Relaxed structures from a DFT study of Mo(PF3) adsorbed on Si-terminated tetragonal MoSi2(112)

They can include metastable forms and reference structures, such as a clean host or a free molecule. Learned potentials proposed many of the starting structures, and made any amorphous part.

A slab (F3Mo25PSi60), relaxed in rev-vdW-DF2 with the first 48 atoms held:
89
Lattice="12.8556 0 0 -3.222 9.6417 0 0 0 25" pbc="T T F"
Si 3.178 3.18 6
Si 9.606 3.18 6
Si -0.039 6.394 6
Si 6.389 6.394 6
Si 3.172 9.608 6
Si 9.6 9.608 6
Si 5.609 2.397 6.673
Si 12.036 2.397 6.673
Si 2.392 5.611 6.673
Si 8.82 5.611 6.673
Si -0.825 8.825 6.673
Si 5.603 8.825 6.673
Mo 1.581 1.583 7.321
Mo 8.009 1.583 7.321
Mo 4.793 4.797 7.321
Mo 11.22 4.797 7.321
Mo 1.576 8.011 7.321
Mo 8.004 8.011 7.321
Si 3.982 0.769 7.968
Si 10.41 0.769 7.968
Si 0.765 3.983 7.968
Si 7.193 3.983 7.968
Si 3.977 7.197 7.968
Si 10.404 7.197 7.968
Si 3.196 3.199 8.641
Si 9.624 3.199 8.641
Si -0.02 6.413 8.641
Si 6.407 6.413 8.641
Si 3.191 9.627 8.641
Si 9.619 9.627 8.641
Mo 5.597 2.385 9.289
Mo 12.024 2.385 9.289
Mo 2.38 5.599 9.289
Mo 8.808 5.599 9.289
Mo -0.836 8.813 9.289
Mo 5.591 8.813 9.289
Si 1.57 1.571 9.937
Si 7.997 1.571 9.937
Si 4.781 4.785 9.937
Si 11.209 4.785 9.937
Si 1.564 7.999 9.937
Si 7.992 7.999 9.937
Si 4 0.787 10.609
Si 10.428 0.787 10.609
Si 0.784 4.001 10.609
Si 7.212 4.001 10.609
Si 3.995 7.215 10.609
Si 10.423 7.215 10.609
Mo 3.186 3.188 11.231
Mo 9.627 3.183 11.259
Mo -0.022 6.408 11.278
Mo 6.402 6.405 11.287
Mo 3.18 9.632 11.266
Mo 9.609 9.616 11.261
Si 12.034 2.402 11.848
Si 8.809 5.602 11.848
Si -0.823 8.827 11.846
Si 5.58 8.837 11.848
Si 5.619 2.387 11.882
Si 2.391 5.612 11.881
Si 4.795 4.798 12.536
Si 1.583 1.567 12.721
Si 11.223 4.783 12.75
Si 1.595 7.999 12.749
Si 8.016 8.001 12.703
Si 7.998 1.579 12.769
Mo 4.01 0.801 13.167
Mo 10.457 0.804 13.171
Mo 0.803 4.014 13.173
Mo 7.228 4.012 13.164
Mo 4.009 7.223 13.169
Mo 10.434 7.237 13.172
Si 3.186 3.168 13.818
Si 9.626 3.152 13.859
Si -0.003 6.384 13.87
Si 3.196 9.612 13.872
Si 9.628 9.58 13.859
Si 6.372 6.316 13.978
Si -0.607 2.315 14.324
Si 8.979 5.554 14.307
Si 5.819 8.722 14.289
Si -0.693 8.813 14.32
Si 5.565 2.484 14.434
Si 2.526 5.544 14.431
Mo 4.723 4.692 15.105
F 2.584 2.653 16.903
P 3.719 3.751 17.037
F 4.613 2.989 18.105
F 2.971 4.691 18.076

A slab (F3Mo25PSi60), relaxed in rev-vdW-DF2 with the first 48 atoms held:
89
Lattice="12.8556 0 0 -3.222 9.6417 0 0 0 25" pbc="T T F"
Si 3.178 3.18 6
Si 9.606 3.18 6
Si -0.039 6.394 6
Si 6.389 6.394 6
Si 3.172 9.608 6
Si 9.6 9.608 6
Si 5.609 2.397 6.673
Si 12.036 2.397 6.673
Si 2.392 5.611 6.673
Si 8.82 5.611 6.673
Si -0.825 8.825 6.673
Si 5.603 8.825 6.673
Mo 1.581 1.583 7.321
Mo 8.009 1.583 7.321
Mo 4.793 4.797 7.321
Mo 11.22 4.797 7.321
Mo 1.576 8.011 7.321
Mo 8.004 8.011 7.321
Si 3.982 0.769 7.968
Si 10.41 0.769 7.968
Si 0.765 3.983 7.968
Si 7.193 3.983 7.968
Si 3.977 7.197 7.968
Si 10.404 7.197 7.968
Si 3.196 3.199 8.641
Si 9.624 3.199 8.641
Si -0.02 6.413 8.641
Si 6.407 6.413 8.641
Si 3.191 9.627 8.641
Si 9.619 9.627 8.641
Mo 5.597 2.385 9.289
Mo 12.024 2.385 9.289
Mo 2.38 5.599 9.289
Mo 8.808 5.599 9.289
Mo -0.836 8.813 9.289
Mo 5.591 8.813 9.289
Si 1.57 1.571 9.937
Si 7.997 1.571 9.937
Si 4.781 4.785 9.937
Si 11.209 4.785 9.937
Si 1.564 7.999 9.937
Si 7.992 7.999 9.937
Si 4 0.787 10.609
Si 10.428 0.787 10.609
Si 0.784 4.001 10.609
Si 7.212 4.001 10.609
Si 3.995 7.215 10.609
Si 10.423 7.215 10.609
Mo 3.18 9.616 11.231
Mo 3.194 3.194 11.278
Mo 9.618 3.191 11.287
Mo -0.03 6.402 11.262
Mo 6.397 6.418 11.266
Mo 9.622 9.611 11.259
Si 12.025 2.389 11.848
Si 2.394 5.613 11.846
Si 8.796 5.623 11.848
Si -0.827 8.83 11.848
Si 5.608 2.398 11.881
Si 5.613 8.815 11.881
Si 8.012 1.584 12.536
Si 4.812 4.785 12.75
Si 11.232 4.787 12.703
Si 1.578 7.995 12.721
Si 1.585 1.569 12.75
Si 7.993 8.008 12.768
Mo 4.019 0.8 13.173
Mo 10.445 0.798 13.164
Mo 0.795 4.023 13.172
Mo 7.226 4.009 13.169
Mo -2.404 7.232 13.171
Mo 4.005 7.229 13.167
Si 3.18 9.597 13.818
Si 3.213 3.171 13.871
Si -0.012 6.367 13.859
Si 6.413 6.399 13.872
Si 9.62 9.581 13.859
Si 9.588 3.103 13.979
Si -0.662 2.342 14.306
Si 9.033 5.51 14.289
Si 2.519 5.604 14.321
Si -0.616 8.745 14.324
Si 5.74 2.331 14.433
Si 5.559 8.913 14.432
Mo 7.939 1.481 15.105
F 2.573 9.09 16.907
P 6.947 0.53 17.038
F 6.227 1.47 18.096
F 4.62 9.383 18.087

A slab (F3Mo25PSi60), relaxed in rev-vdW-DF2 with the first 48 atoms held:
89
Lattice="12.8556 0 0 -3.222 9.6417 0 0 0 25" pbc="T T F"
Si 3.178 3.18 6
Si 9.606 3.18 6
Si -0.039 6.394 6
Si 6.389 6.394 6
Si 3.172 9.608 6
Si 9.6 9.608 6
Si 5.609 2.397 6.673
Si 12.036 2.397 6.673
Si 2.392 5.611 6.673
Si 8.82 5.611 6.673
Si -0.825 8.825 6.673
Si 5.603 8.825 6.673
Mo 1.581 1.583 7.321
Mo 8.009 1.583 7.321
Mo 4.793 4.797 7.321
Mo 11.22 4.797 7.321
Mo 1.576 8.011 7.321
Mo 8.004 8.011 7.321
Si 3.982 0.769 7.968
Si 10.41 0.769 7.968
Si 0.765 3.983 7.968
Si 7.193 3.983 7.968
Si 3.977 7.197 7.968
Si 10.404 7.197 7.968
Si 3.196 3.199 8.641
Si 9.624 3.199 8.641
Si -0.02 6.413 8.641
Si 6.407 6.413 8.641
Si 3.191 9.627 8.641
Si 9.619 9.627 8.641
Mo 5.597 2.385 9.289
Mo 12.024 2.385 9.289
Mo 2.38 5.599 9.289
Mo 8.808 5.599 9.289
Mo -0.836 8.813 9.289
Mo 5.591 8.813 9.289
Si 1.57 1.571 9.937
Si 7.997 1.571 9.937
Si 4.781 4.785 9.937
Si 11.209 4.785 9.937
Si 1.564 7.999 9.937
Si 7.992 7.999 9.937
Si 4 0.787 10.609
Si 10.428 0.787 10.609
Si 0.784 4.001 10.609
Si 7.212 4.001 10.609
Si 3.995 7.215 10.609
Si 10.423 7.215 10.609
Mo 3.186 3.188 11.231
Mo 9.627 3.183 11.259
Mo -0.022 6.408 11.278
Mo 6.402 6.405 11.287
Mo 3.18 9.632 11.266
Mo 9.609 9.616 11.261
Si 12.034 2.402 11.848
Si 8.809 5.602 11.848
Si -0.823 8.827 11.846
Si 5.58 8.837 11.848
Si 5.619 2.387 11.881
Si 2.391 5.612 11.881
Si 4.795 4.798 12.537
Si 1.583 1.568 12.721
Si 11.223 4.783 12.75
Si 1.595 7.999 12.749
Si 8.016 8.001 12.704
Si 7.998 1.58 12.768
Mo 4.01 0.801 13.167
Mo 10.457 0.804 13.171
Mo 0.803 4.014 13.173
Mo 7.229 4.012 13.164
Mo 4.009 7.223 13.169
Mo 10.434 7.237 13.172
Si 3.185 3.169 13.818
Si 9.626 3.152 13.859
Si -0.003 6.385 13.871
Si 3.196 9.612 13.872
Si 9.627 9.581 13.859
Si 6.372 6.316 13.978
Si -0.609 2.316 14.324
Si 8.979 5.555 14.307
Si 5.818 8.723 14.289
Si -0.695 8.815 14.321
Si 5.564 2.486 14.432
Si 2.524 5.544 14.433
Mo 4.722 4.694 15.105
F 2.555 2.685 16.905
P 3.724 3.747 17.037
F 4.61 2.938 18.078
F 3.024 4.693 18.103

A slab (F3Mo25PSi60), relaxed in rev-vdW-DF2 with the first 48 atoms held:
89
Lattice="12.8556 0 0 -3.222 9.6417 0 0 0 25" pbc="T T F"
Si 3.178 3.18 6
Si 9.606 3.18 6
Si -0.039 6.394 6
Si 6.389 6.394 6
Si 3.172 9.608 6
Si 9.6 9.608 6
Si 5.609 2.397 6.673
Si 12.036 2.397 6.673
Si 2.392 5.611 6.673
Si 8.82 5.611 6.673
Si -0.825 8.825 6.673
Si 5.603 8.825 6.673
Mo 1.581 1.583 7.321
Mo 8.009 1.583 7.321
Mo 4.793 4.797 7.321
Mo 11.22 4.797 7.321
Mo 1.576 8.011 7.321
Mo 8.004 8.011 7.321
Si 3.982 0.769 7.968
Si 10.41 0.769 7.968
Si 0.765 3.983 7.968
Si 7.193 3.983 7.968
Si 3.977 7.197 7.968
Si 10.404 7.197 7.968
Si 3.196 3.199 8.641
Si 9.624 3.199 8.641
Si -0.02 6.413 8.641
Si 6.407 6.413 8.641
Si 3.191 9.627 8.641
Si 9.619 9.627 8.641
Mo 5.597 2.385 9.289
Mo 12.024 2.385 9.289
Mo 2.38 5.599 9.289
Mo 8.808 5.599 9.289
Mo -0.836 8.813 9.289
Mo 5.591 8.813 9.289
Si 1.57 1.571 9.937
Si 7.997 1.571 9.937
Si 4.781 4.785 9.937
Si 11.209 4.785 9.937
Si 1.564 7.999 9.937
Si 7.992 7.999 9.937
Si 4 0.787 10.609
Si 10.428 0.787 10.609
Si 0.784 4.001 10.609
Si 7.212 4.001 10.609
Si 3.995 7.215 10.609
Si 10.423 7.215 10.609
Mo 3.186 3.188 11.231
Mo 9.627 3.183 11.259
Mo -0.022 6.407 11.278
Mo 6.402 6.405 11.287
Mo 3.18 9.632 11.266
Mo 9.609 9.616 11.261
Si 12.034 2.402 11.848
Si 8.809 5.602 11.848
Si -0.823 8.827 11.846
Si 5.58 8.837 11.848
Si 5.619 2.387 11.881
Si 2.391 5.612 11.881
Si 4.795 4.798 12.537
Si 1.584 1.567 12.721
Si 1.595 7.999 12.749
Si 8.016 8.001 12.703
Si 7.998 1.579 12.768
Si 11.224 4.783 12.75
Mo 4.01 0.8 13.166
Mo 10.457 0.804 13.171
Mo 0.803 4.014 13.174
Mo 7.228 4.012 13.164
Mo 4.009 7.223 13.169
Mo 10.434 7.237 13.171
Si 3.185 3.168 13.818
Si 9.626 3.152 13.859
Si -0.003 6.384 13.87
Si 3.196 9.612 13.872
Si 9.628 9.58 13.859
Si 6.372 6.315 13.978
Si -0.606 2.314 14.325
Si 8.979 5.554 14.307
Si 5.819 8.722 14.289
Si -0.692 8.812 14.32
Si 5.566 2.483 14.432
Si 2.527 5.543 14.433
Mo 4.724 4.691 15.105
F 2.703 2.537 16.906
P 3.755 3.715 17.037
F 4.69 3.038 18.127
F 2.924 4.61 18.053

A slab (F3Mo25PSi60), relaxed in rev-vdW-DF2 with the first 48 atoms held:
89
Lattice="12.8556 0 0 -3.222 9.6417 0 0 0 25" pbc="T T F"
Si 3.178 3.18 6
Si 9.606 3.18 6
Si -0.039 6.394 6
Si 6.389 6.394 6
Si 3.172 9.608 6
Si 9.6 9.608 6
Si 5.609 2.397 6.673
Si 12.036 2.397 6.673
Si 2.392 5.611 6.673
Si 8.82 5.611 6.673
Si -0.825 8.825 6.673
Si 5.603 8.825 6.673
Mo 1.581 1.583 7.321
Mo 8.009 1.583 7.321
Mo 4.793 4.797 7.321
Mo 11.22 4.797 7.321
Mo 1.576 8.011 7.321
Mo 8.004 8.011 7.321
Si 3.982 0.769 7.968
Si 10.41 0.769 7.968
Si 0.765 3.983 7.968
Si 7.193 3.983 7.968
Si 3.977 7.197 7.968
Si 10.404 7.197 7.968
Si 3.196 3.199 8.641
Si 9.624 3.199 8.641
Si -0.02 6.413 8.641
Si 6.407 6.413 8.641
Si 3.191 9.627 8.641
Si 9.619 9.627 8.641
Mo 5.597 2.385 9.289
Mo 12.024 2.385 9.289
Mo 2.38 5.599 9.289
Mo 8.808 5.599 9.289
Mo -0.836 8.813 9.289
Mo 5.591 8.813 9.289
Si 1.57 1.571 9.937
Si 7.997 1.571 9.937
Si 4.781 4.785 9.937
Si 11.209 4.785 9.937
Si 1.564 7.999 9.937
Si 7.992 7.999 9.937
Si 4 0.787 10.609
Si 10.428 0.787 10.609
Si 0.784 4.001 10.609
Si 7.212 4.001 10.609
Si 3.995 7.215 10.609
Si 10.423 7.215 10.609
Mo 6.397 6.402 11.231
Mo 3.186 3.188 11.261
Mo 9.613 3.204 11.266
Mo -0.017 6.397 11.259
Mo 3.189 9.622 11.278
Mo 9.613 9.619 11.287
Si 5.61 2.4 11.846
Si 12.013 2.41 11.848
Si 2.39 5.616 11.848
Si -0.836 8.816 11.848
Si 8.83 5.601 11.882
Si 5.603 8.826 11.881
Si 8.006 8.011 12.537
Si 1.593 1.573 12.703
Si 8.029 1.571 12.749
Si 4.795 4.781 12.721
Si 1.579 7.997 12.75
Si 11.209 4.793 12.769
Mo 4.012 0.809 13.172
Mo 10.442 0.795 13.169
Mo 0.813 4.019 13.171
Mo 7.221 4.014 13.166
Mo 4.015 7.228 13.173
Mo 10.439 7.226 13.164
Si 6.397 6.382 13.818
Si 3.205 3.152 13.859
Si 9.63 3.184 13.872
Si -0.018 6.366 13.859
Si 3.208 9.598 13.87
Si 9.583 9.529 13.978
Si -0.602 2.293 14.289
Si 5.742 2.384 14.32
Si 2.605 5.528 14.324
Si -0.665 8.768 14.307
Si 8.777 5.697 14.433
Si 5.737 8.757 14.432
Mo 7.935 7.905 15.106
F 5.795 5.864 16.903
P 6.936 6.958 17.037
F 7.83 6.186 18.098
F 6.196 7.895 18.083
